Relaxed structures: Pm-3m Ni3Ge(110) on Pm-3m CsPbF3(110)

2 cells of Ni3Ge(110) on 1 of CsPbF3(110), with [1-10] along [001]; the film is strained by −3.6% and −3.6% in the plane and +3.9% along its normal. The learned potential PET-MAD placed the film on the substrate, for up to three pairs of terminations. DFT then relaxed up to 6 Å on each side of the interface, with the rest of the substrate held and the rest of the film rigid, and the same atoms of each slab alone.

The interface (6 Cs, 18 F, 10 Ge, 30 Ni and 6 Pb atoms), relaxed in r2SCAN+rVV10:
70
Lattice="4.8015 0 0 0 6.7903 0 0 0 44.8" pbc="T T F"
F 2.4 2.374 6.591
Pb 2.396 0.246 7.314
Cs 4.8 3.562 7.608
F 0.002 0.367 7.7
F 2.386 5.195 9.022
F 2.399 1.35 9.235
Pb 2.408 3.43 10.706
Cs 0.004 0.016 10.756
F 0.018 3.486 10.911
F 2.401 1.698 12.393
F 2.401 5.093 12.393
F 0 0 14.09
Pb 2.401 0 14.09
Cs 0 3.395 14.09
F 2.401 1.698 15.788
F 2.401 5.093 15.788
Cs 0 0 17.485
F 0 3.395 17.485
Pb 2.401 3.395 17.485
F 2.401 1.698 19.183
F 2.401 5.093 19.183
F 4.799 0.012 20.569
Cs 4.786 3.381 20.806
Pb 2.387 6.765 20.837
F 2.378 4.718 22.271
F 2.349 1.802 22.578
Cs 4.738 0.276 23.809
F 4.743 3.545 23.808
Pb 2.358 3.515 24.23
F 2.329 5.853 24.793
Ni 2.363 2.672 26.731
Ni 4.736 2.719 26.725
Ni 2.384 5.96 26.693
Ni 4.763 5.916 26.834
Ge 1.139 0.932 27.775
Ni 3.561 0.928 27.847
Ge 1.16 4.298 27.976
Ni 3.532 4.306 28.04
Ni 2.339 2.548 29.249
Ni 4.747 2.56 29.238
Ni 2.302 6.079 29.175
Ni 4.708 6.058 29.282
Ge 3.533 0.914 30.547
Ni 1.142 4.311 30.479
Ge 3.534 4.308 30.512
Ni 1.134 0.912 30.557
Ni 2.332 2.625 31.829
Ni 4.733 2.627 31.819
Ni 2.344 5.99 31.805
Ni 4.744 5.989 31.833
Ge 1.133 0.913 33.113
Ni 3.534 0.913 33.113
Ge 1.133 4.308 33.113
Ni 3.534 4.308 33.113
Ni 2.334 2.611 34.397
Ni 4.736 2.612 34.395
Ni 2.334 6.006 34.397
Ni 4.736 6.007 34.395
Ni 1.133 0.915 35.684
Ge 3.533 0.913 35.682
Ni 1.133 4.31 35.684
Ge 3.533 4.309 35.682
Ni 2.331 2.613 36.997
Ni 4.733 2.612 36.996
Ni 2.331 6.008 36.997
Ni 4.733 6.007 36.996
Ge 1.13 0.916 38.217
Ni 3.532 0.916 38.236
Ge 1.13 4.311 38.217
Ni 3.532 4.312 38.236

The slab of Pm-3m CsPbF3(110) alone (6 Cs, 18 F and 6 Pb atoms), relaxed in r2SCAN+rVV10:
30
Lattice="4.8015 0 0 0 6.7903 0 0 0 32" pbc="T T F"
F 2.4 2.374 6.821
Pb 2.396 0.246 7.544
Cs 4.8 3.562 7.838
F 0.002 0.367 7.93
F 2.386 5.195 9.253
F 2.399 1.35 9.465
Pb 2.408 3.43 10.936
Cs 0.004 0.016 10.986
F 0.018 3.486 11.142
F 2.401 1.698 12.623
F 2.401 5.093 12.623
F 0 0 14.321
Pb 2.401 0 14.321
Cs 0 3.395 14.321
F 2.401 1.698 16.018
F 2.401 5.093 16.018
Cs 0 0 17.716
F 0 3.395 17.716
Pb 2.401 3.395 17.716
F 2.401 1.698 19.413
F 2.401 5.093 19.413
F 0.012 0.123 20.868
Cs 0.002 3.395 21.033
Pb 2.405 0.03 21.081
F 2.397 4.713 22.529
F 2.392 1.813 22.763
F 4.798 3.773 24.069
Cs 4.799 0.202 24.166
Pb 2.397 3.654 24.456
F 2.397 5.785 25.141

The strained slab of Pm-3m Ni3Ge(110) alone (10 Ge and 30 Ni atoms), relaxed in r2SCAN+rVV10:
40
Lattice="4.8015 0 0 0 6.7903 0 0 0 25.6" pbc="T T F"
Ni 2.332 2.649 7.033
Ni 4.707 2.651 7.034
Ni 2.331 5.926 7.033
Ni 4.707 5.924 7.033
Ge 1.118 0.892 8.072
Ni 3.52 0.892 8.15
Ge 1.119 4.288 8.224
Ni 3.518 4.288 8.295
Ni 2.315 2.542 9.538
Ni 4.723 2.544 9.538
Ni 2.315 6.033 9.538
Ni 4.723 6.031 9.538
Ni 1.118 0.892 10.843
Ge 3.519 0.892 10.829
Ni 1.12 4.287 10.774
Ge 3.519 4.287 10.796
Ni 2.32 2.603 12.115
Ni 4.718 2.604 12.114
Ni 2.32 5.971 12.115
Ni 4.719 5.971 12.115
Ge 1.119 0.892 13.4
Ni 3.52 0.892 13.4
Ge 1.119 4.287 13.4
Ni 3.52 4.287 13.4
Ni 2.32 2.589 14.684
Ni 4.721 2.591 14.682
Ni 2.32 5.985 14.684
Ni 4.721 5.986 14.682
Ni 1.119 0.894 15.971
Ge 3.519 0.892 15.969
Ni 1.119 4.289 15.971
Ge 3.519 4.287 15.969
Ni 2.317 2.591 17.284
Ni 4.719 2.591 17.283
Ni 2.317 5.987 17.284
Ni 4.719 5.986 17.283
Ge 1.116 0.895 18.504
Ni 3.518 0.895 18.523
Ge 1.116 4.29 18.504
Ni 3.518 4.29 18.523

The interface (6 Cs, 18 F, 10 Ge, 30 Ni and 6 Pb atoms), relaxed in r2SCAN+rVV10:
70
Lattice="4.8015 0 0 0 6.7903 0 0 0 44.8" pbc="T T F"
F 2.4 2.374 6.584
Pb 2.396 0.246 7.307
Cs 4.8 3.562 7.601
F 0.002 0.367 7.693
F 2.386 5.195 9.016
F 2.399 1.35 9.228
Cs 0.004 0.016 10.749
Pb 2.408 3.43 10.699
F 0.018 3.486 10.905
F 2.401 1.698 12.386
F 2.401 5.093 12.386
F 0 0 14.084
Pb 2.401 0 14.084
Cs 0 3.395 14.084
F 2.401 1.698 15.781
F 2.401 5.093 15.781
Cs 0 0 17.479
F 0 3.395 17.479
Pb 2.401 3.395 17.479
F 2.401 1.698 19.176
F 2.401 5.093 19.176
F 0.01 6.774 20.533
Pb 2.41 6.789 20.813
Cs 0.018 3.4 20.876
F 2.412 1.845 22.529
F 2.411 4.937 22.521
Cs 0.016 6.775 23.662
F 0.014 3.403 23.804
Pb 2.415 3.39 24.344
F 2.416 6.781 25.275
Ni 2.418 1.557 26.54
Ni 2.418 5.217 26.542
Ge 0.017 1.701 26.839
Ge 0.017 5.073 26.842
Ni 1.258 3.386 27.911
Ni 3.578 3.386 27.91
Ni 1.216 6.783 28.065
Ni 3.621 6.782 28.064
Ni 0.017 1.733 29.305
Ge 2.418 1.701 29.341
Ni 0.018 5.04 29.306
Ge 2.418 5.073 29.341
Ni 1.217 3.387 30.603
Ni 3.619 3.387 30.603
Ni 1.209 6.782 30.606
Ni 3.628 6.782 30.606
Ge 0.018 1.69 31.938
Ni 2.418 1.686 31.898
Ge 0.018 5.083 31.938
Ni 2.418 5.087 31.898
Ni 1.218 3.386 33.204
Ni 3.619 3.386 33.204
Ni 1.218 6.782 33.204
Ni 3.619 6.782 33.204
Ni 0.018 1.69 34.497
Ge 2.418 1.689 34.484
Ni 0.018 5.085 34.497
Ge 2.418 5.084 34.484
Ni 3.622 3.388 35.75
Ni 3.622 6.783 35.75
Ni 1.214 3.388 35.75
Ni 1.214 6.783 35.75
Ni 2.417 1.69 37.043
Ni 2.417 5.085 37.043
Ge 0.017 1.69 37.12
Ge 0.017 5.085 37.12
Ni 1.227 3.388 38.235
Ni 3.609 3.389 38.233
Ni 1.227 6.783 38.235
Ni 3.609 6.784 38.233

The strained slab of Pm-3m Ni3Ge(110) alone (10 Ge and 30 Ni atoms), relaxed in r2SCAN+rVV10:
40
Lattice="4.8015 0 0 0 6.7903 0 0 0 25.6" pbc="T T F"
Ge 0.019 1.687 7.085
Ni 2.42 1.687 7.063
Ge 0.019 5.082 7.085
Ni 2.42 5.082 7.063
Ni 1.22 3.384 8.292
Ni 3.619 3.384 8.293
Ni 1.22 6.779 8.292
Ni 3.619 6.779 8.293
Ni 0.019 1.687 9.622
Ge 2.42 1.686 9.613
Ni 0.019 5.082 9.622
Ge 2.42 5.082 9.613
Ni 1.221 3.384 10.9
Ni 3.619 3.384 10.9
Ni 1.221 6.779 10.9
Ni 3.619 6.779 10.9
Ge 0.019 1.686 12.207
Ni 2.42 1.686 12.194
Ge 0.019 5.081 12.207
Ni 2.42 5.081 12.194
Ni 1.22 3.383 13.488
Ni 3.621 3.383 13.488
Ni 1.22 6.778 13.488
Ni 3.621 6.778 13.488
Ni 0.02 1.686 14.781
Ge 2.42 1.686 14.768
Ni 0.02 5.082 14.781
Ge 2.42 5.081 14.768
Ni 1.216 3.384 16.035
Ni 3.624 3.384 16.034
Ni 1.216 6.78 16.035
Ni 3.624 6.779 16.034
Ni 2.419 1.687 17.327
Ni 2.419 5.082 17.327
Ge 0.019 1.687 17.405
Ge 0.019 5.082 17.405
Ni 1.229 3.385 18.519
Ni 3.611 3.385 18.517
Ni 1.229 6.78 18.519
Ni 3.611 6.78 18.517
